Relaxed structures from a DFT study of Ti on Si's site next to interstitial O in SiC (P63mc); 4H polytype

They can include metastable forms, forms that only their symmetry keeps from distorting, and reference structures, such as a clean host or a free molecule. Many lattices were held, and may come from another functional. Learned potentials proposed many of the starting structures, and made any amorphous part.

A supercell with the defect (48 C, 1 O, 47 Si and 1 Ti atoms, charge -2), relaxed in r2SCAN:
97
Lattice="9.2337 5.3311 0 -9.2337 5.3311 0 0 5.3311 10.0772" pbc="T T T"
Si -1.54 2.671 0.003
Si -6.162 5.325 0.005
Si -0.004 5.337 0.012
Si 6.161 5.335 0.011
Si -1.534 8.001 0.007
Si 4.618 7.996 0.013
C -1.541 2.67 1.889
C 1.535 2.658 1.887
C -6.17 5.334 1.873
C -3.052 5.342 1.862
C 0.002 5.334 1.9
C 3.077 5.308 1.856
C 6.152 5.328 1.893
C -4.616 7.987 1.889
C -1.532 7.997 1.894
C 1.527 8.003 1.87
C 4.614 8 1.911
C -0.026 10.672 1.863
Si -0.002 1.777 2.524
Si -1.536 4.446 2.526
Si 1.541 4.431 2.521
Si 4.612 4.434 2.517
Si -4.606 4.484 2.491
Si -6.159 7.102 2.539
Si -3.071 7.112 2.524
Si 0.006 7.112 2.547
Si 3.048 7.075 2.487
Si 6.171 7.098 2.537
Si -1.542 9.773 2.528
Si 1.513 9.787 2.498
C 2.949 6.961 4.301
C 1.447 9.826 4.329
C 4.679 9.959 4.304
C -1.528 4.446 4.416
C 1.526 4.407 4.416
C 6.279 7.035 4.382
C -6.159 7.104 4.425
C -3.054 7.135 4.417
C 0.002 7.111 4.428
C -4.615 9.758 4.413
C -1.543 9.758 4.419
C 0.01 12.448 4.417
Si 0.01 5.341 5.035
Si 3.062 5.294 5.024
Si -3.056 5.363 5.027
Si -7.685 7.978 5.04
Si -4.621 7.983 5.035
Si -1.518 7.997 5.042
Ti 4.565 8.026 4.987
Si 7.708 7.995 5.037
Si -3.07 10.649 5.037
Si -0.016 10.671 5.023
Si 1.599 8.043 5.079
Si 3.068 10.588 5.08
O 3.047 8.903 5.707
C -0.013 5.316 6.927
C -4.609 8.014 6.929
C -1.556 7.996 6.933
C -3.066 10.648 6.93
C -6.159 10.663 6.927
C 0.005 10.659 6.927
C 6.152 10.663 6.93
C -1.523 13.325 6.928
C 1.532 13.343 6.932
C 1.434 7.933 7.017
C 3.082 10.782 7.02
C 4.701 7.949 7.092
Si 3.077 8.883 7.474
Si -1.533 11.551 7.549
Si -1.545 6.222 7.551
Si 1.514 6.204 7.574
Si -6.156 8.887 7.554
Si -3.079 8.885 7.555
Si -0.022 8.876 7.578
Si 6.178 8.877 7.582
Si -4.599 11.536 7.579
Si 1.536 11.575 7.577
Si 4.62 11.58 7.579
Si -0.002 14.217 7.55
C -1.542 6.229 9.447
C 3.071 8.88 9.444
C -1.538 11.559 9.447
C -0.003 14.221 9.446
C 1.536 6.206 9.464
C -6.157 8.878 9.454
C -3.079 8.886 9.456
C -0.012 8.897 9.473
C 6.173 8.898 9.48
C -4.619 11.528 9.474
C 1.524 11.556 9.467
C 4.629 11.557 9.474
Si -0.009 5.336 10.068
Si 1.547 7.999 10.067
Si 4.608 7.998 10.061
Si 3.076 10.64 10.053
Si -3.069 10.665 10.071
Si 1.531 13.329 10.073

A supercell with the defect (48 C, 1 O, 47 Si and 1 Ti atoms, charge -2), relaxed in HSE06:
97
Lattice="9.2337 5.3311 0 -9.2337 5.3311 0 0 5.3311 10.0772" pbc="T T T"
Si -1.54 2.671 0.003
Si -6.162 5.325 0.004
Si -0.004 5.337 0.012
Si 6.161 5.335 0.011
Si -1.533 8.001 0.008
Si 4.618 7.996 0.012
C -1.541 2.67 1.889
C 1.535 2.658 1.887
C -6.17 5.333 1.873
C -3.052 5.342 1.862
C 0.003 5.335 1.9
C 3.077 5.308 1.855
C 6.152 5.328 1.894
C -4.616 7.987 1.888
C -1.532 7.997 1.895
C 1.528 8.003 1.87
C 4.614 8 1.909
C -0.025 10.672 1.863
Si -0.002 1.777 2.524
Si -1.536 4.446 2.526
Si 1.541 4.432 2.521
Si 4.612 4.434 2.517
Si -4.605 4.484 2.49
Si -6.159 7.101 2.539
Si -3.071 7.111 2.524
Si 0.007 7.113 2.547
Si 3.049 7.075 2.486
Si 6.17 7.098 2.536
Si -1.542 9.774 2.528
Si 1.513 9.787 2.498
C 2.953 6.963 4.303
C 1.448 9.825 4.331
C 4.68 9.954 4.305
C -1.527 4.447 4.417
C 1.526 4.406 4.416
C 6.273 7.039 4.384
C -6.159 7.102 4.425
C -3.054 7.135 4.417
C 0.003 7.111 4.429
C -4.616 9.757 4.413
C -1.543 9.759 4.42
C 0.008 12.448 4.418
Si 0.01 5.341 5.035
Si 3.061 5.293 5.023
Si -3.055 5.364 5.026
Si -7.685 7.977 5.039
Si -4.621 7.982 5.035
Si -1.518 7.997 5.041
Ti 4.56 8.028 4.993
Si 7.708 7.996 5.036
Si -3.071 10.648 5.036
Si -0.017 10.672 5.023
Si 1.598 8.043 5.079
Si 3.068 10.588 5.079
O 3.048 8.902 5.705
C -0.013 5.316 6.928
C -4.609 8.013 6.929
C -1.555 7.997 6.933
C -3.067 10.648 6.931
C -6.159 10.663 6.927
C 0.004 10.659 6.927
C 6.153 10.663 6.93
C -1.523 13.326 6.928
C 1.532 13.342 6.932
C 1.435 7.935 7.016
C 3.081 10.78 7.019
C 4.701 7.95 7.089
Si 3.076 8.883 7.473
Si -1.533 11.551 7.55
Si -1.544 6.222 7.551
Si 1.515 6.204 7.574
Si -6.157 8.887 7.554
Si -3.079 8.885 7.555
Si -0.022 8.876 7.578
Si 6.179 8.878 7.584
Si -4.599 11.535 7.581
Si 1.536 11.575 7.576
Si 4.621 11.58 7.579
Si -0.002 14.217 7.55
C -1.542 6.229 9.447
C 3.071 8.88 9.442
C -1.538 11.56 9.447
C -0.003 14.222 9.447
C 1.536 6.207 9.464
C -6.157 8.879 9.454
C -3.079 8.886 9.455
C -0.012 8.897 9.473
C 6.173 8.898 9.481
C -4.619 11.528 9.474
C 1.524 11.556 9.467
C 4.629 11.557 9.473
Si -0.009 5.336 10.068
Si 1.547 7.999 10.066
Si 4.608 7.998 10.06
Si 3.076 10.64 10.051
Si -3.069 10.665 10.071
Si 1.531 13.329 10.073

A supercell with the defect (48 C, 1 O, 47 Si and 1 Ti atoms, charge -2), relaxed in PBEsol:
97
Lattice="9.2337 5.3311 0 -9.2337 5.3311 0 0 5.3311 10.0772" pbc="T T T"
Si -1.541 2.67 0.004
Si -6.162 5.324 0.003
Si -0.004 5.337 0.013
Si 6.162 5.335 0.012
Si -1.533 8.002 0.008
Si 4.619 7.997 0.012
C -1.542 2.67 1.891
C 1.534 2.658 1.887
C -6.171 5.334 1.873
C -3.051 5.341 1.861
C 0.003 5.335 1.901
C 3.077 5.308 1.854
C 6.151 5.328 1.895
C -4.616 7.987 1.888
C -1.532 7.997 1.896
C 1.527 8.004 1.869
C 4.613 8.001 1.91
C -0.026 10.672 1.863
Si -0.003 1.777 2.526
Si -1.536 4.446 2.527
Si 1.542 4.432 2.522
Si 4.612 4.434 2.517
Si -4.606 4.484 2.488
Si -6.159 7.101 2.539
Si -3.071 7.11 2.524
Si 0.007 7.113 2.548
Si 3.049 7.076 2.484
Si 6.168 7.099 2.538
Si -1.542 9.774 2.53
Si 1.513 9.787 2.497
C 2.948 6.963 4.3
C 1.45 9.825 4.332
C 4.677 9.959 4.303
C -1.527 4.447 4.417
C 1.526 4.407 4.416
C 6.275 7.037 4.386
C -6.159 7.102 4.425
C -3.054 7.134 4.418
C 0.003 7.112 4.429
C -4.615 9.757 4.413
C -1.544 9.758 4.421
C 0.009 12.449 4.419
Si 0.011 5.341 5.035
Si 3.064 5.294 5.026
Si -3.054 5.361 5.03
Si -7.685 7.978 5.041
Si -4.621 7.981 5.035
Si -1.519 7.997 5.043
Ti 4.563 8.026 4.979
Si 7.707 7.997 5.039
Si -3.072 10.648 5.039
Si -0.018 10.673 5.026
Si 1.591 8.038 5.077
Si 3.068 10.597 5.077
O 3.055 8.897 5.708
C -0.013 5.316 6.927
C -4.609 8.013 6.928
C -1.555 7.997 6.933
C -3.066 10.647 6.931
C -6.158 10.662 6.927
C 0.004 10.659 6.928
C 6.154 10.663 6.93
C -1.522 13.326 6.928
C 1.532 13.342 6.932
C 1.436 7.935 7.016
C 3.082 10.779 7.02
C 4.701 7.95 7.086
Si 3.078 8.882 7.484
Si -1.534 11.552 7.549
Si -1.543 6.223 7.551
Si 1.516 6.202 7.573
Si -6.156 8.886 7.554
Si -3.079 8.885 7.555
Si -0.023 8.878 7.579
Si 6.18 8.879 7.58
Si -4.599 11.535 7.577
Si 1.534 11.575 7.577
Si 4.623 11.58 7.579
Si -0.002 14.217 7.55
C -1.542 6.23 9.447
C 3.071 8.879 9.443
C -1.537 11.56 9.446
C -0.003 14.222 9.446
C 1.536 6.206 9.463
C -6.157 8.878 9.453
C -3.079 8.886 9.455
C -0.012 8.898 9.474
C 6.173 8.898 9.48
C -4.619 11.528 9.473
C 1.524 11.555 9.468
C 4.63 11.557 9.474
Si -0.009 5.336 10.068
Si 1.546 7.999 10.067
Si 4.609 7.997 10.059
Si 3.076 10.641 10.051
Si -3.068 10.665 10.069
Si 1.531 13.329 10.072

A supercell with the defect (48 C, 1 O, 47 Si and 1 Ti atoms, charge -2), relaxed in RPBE:
97
Lattice="9.2337 5.3311 0 -9.2337 5.3311 0 0 5.3311 10.0772" pbc="T T T"
Si -1.54 2.671 0.003
Si -6.162 5.324 0.003
Si -0.005 5.338 0.013
Si 6.163 5.335 0.011
Si -1.533 8.001 0.008
Si 4.619 7.997 0.013
C -1.541 2.671 1.889
C 1.535 2.658 1.887
C -6.171 5.334 1.873
C -3.051 5.342 1.861
C 0.003 5.335 1.901
C 3.077 5.307 1.853
C 6.151 5.327 1.894
C -4.616 7.987 1.888
C -1.532 7.997 1.895
C 1.527 8.004 1.869
C 4.614 8.001 1.912
C -0.027 10.672 1.862
Si -0.002 1.777 2.525
Si -1.536 4.446 2.527
Si 1.542 4.432 2.521
Si 4.612 4.434 2.517
Si -4.605 4.485 2.488
Si -6.159 7.102 2.538
Si -3.071 7.11 2.524
Si 0.007 7.113 2.547
Si 3.048 7.075 2.484
Si 6.171 7.098 2.536
Si -1.542 9.773 2.529
Si 1.513 9.787 2.497
C 2.944 6.96 4.299
C 1.447 9.826 4.33
C 4.678 9.964 4.302
C -1.528 4.446 4.417
C 1.525 4.406 4.416
C 6.284 7.032 4.382
C -6.159 7.103 4.424
C -3.054 7.136 4.418
C 0.002 7.111 4.429
C -4.615 9.758 4.412
C -1.543 9.757 4.42
C 0.01 12.449 4.418
Si 0.01 5.34 5.035
Si 3.062 5.293 5.026
Si -3.054 5.363 5.029
Si -7.685 7.978 5.041
Si -4.621 7.982 5.035
Si -1.519 7.997 5.043
Ti 4.571 8.022 4.979
Si 7.709 7.997 5.038
Si -3.071 10.646 5.038
Si -0.018 10.673 5.025
Si 1.588 8.038 5.076
Si 3.067 10.599 5.077
O 3.052 8.9 5.708
C -0.013 5.316 6.926
C -4.609 8.014 6.928
C -1.556 7.997 6.934
C -3.067 10.647 6.931
C -6.159 10.663 6.927
C 0.004 10.659 6.927
C 6.153 10.663 6.93
C -1.523 13.326 6.928
C 1.532 13.343 6.932
C 1.434 7.934 7.018
C 3.081 10.782 7.022
C 4.701 7.95 7.094
Si 3.077 8.883 7.488
Si -1.534 11.552 7.549
Si -1.544 6.222 7.551
Si 1.515 6.202 7.574
Si -6.156 8.886 7.554
Si -3.079 8.885 7.556
Si -0.024 8.878 7.58
Si 6.18 8.879 7.582
Si -4.599 11.534 7.579
Si 1.533 11.576 7.577
Si 4.622 11.581 7.58
Si -0.002 14.217 7.55
C -1.542 6.23 9.446
C 3.071 8.879 9.444
C -1.538 11.56 9.446
C -0.003 14.222 9.445
C 1.536 6.206 9.464
C -6.156 8.878 9.453
C -3.079 8.886 9.455
C -0.012 8.898 9.474
C 6.174 8.898 9.481
C -4.619 11.527 9.474
C 1.524 11.556 9.468
C 4.63 11.557 9.474
Si -0.009 5.336 10.067
Si 1.545 7.999 10.067
Si 4.609 7.997 10.059
Si 3.076 10.641 10.05
Si -3.068 10.665 10.069
Si 1.53 13.329 10.071
